Relaxed structures: Ca2AsCl

Biaxial strain was applied to Ca2AsCl in the (0001) plane. Positive strain is tensile. Indices refer to the conventional cell of the ordered crystal (P3m1). The atoms and the rest of the lattice relaxed, so that the only stress is the imposed one.

Ca2AsCl (P3m1), -1.5% biaxial strain in the (0001) plane, relaxed in PBEsol (VASP):
{"group": "P3m1", "cell": {"a": 4.248, "c": 7.304}, "sites": [["As", "1b", "1/3", "2/3", 0.4537], ["Ca", "1a", 0, 0, 0.6407], ["Ca", "1c", "2/3", "1/3", 0.2382], ["Cl", "1a", 0, 0, 0.0161]]}

Ca2AsCl (P3m1), +1.5% biaxial strain in the (0001) plane, relaxed in PBEsol (VASP):
{"group": "P3m1", "cell": {"a": 4.377, "c": 7.154}, "sites": [["As", "1b", "1/3", "2/3", 0.4543], ["Ca", "1a", 0, 0, 0.6369], ["Ca", "1c", "2/3", "1/3", 0.2384], ["Cl", "1a", 0, 0, 0.019]]}

Ca2AsCl (P3m1), +3% biaxial strain in the (0001) plane, relaxed in PBEsol (VASP):
{"group": "P3m1", "cell": {"a": 4.442, "c": 7.077}, "sites": [["As", "1b", "1/3", "2/3", 0.4547], ["Ca", "1a", 0, 0, 0.635], ["Ca", "1c", "2/3", "1/3", 0.2384], ["Cl", "1a", 0, 0, 0.0206]]}

Ca2AsCl (P3m1), +3% biaxial strain in the (0001) plane, other dimensions held, relaxed in PBEsol (VASP):
{"group": "P3m1", "cell": {"a": 4.442, "c": 7.23}, "sites": [["As", "1b", "1/3", "2/3", 0.4547], ["Ca", "1a", 0, 0, 0.6352], ["Ca", "1c", "2/3", "1/3", 0.2407], ["Cl", "1a", 0, 0, 0.018]]}
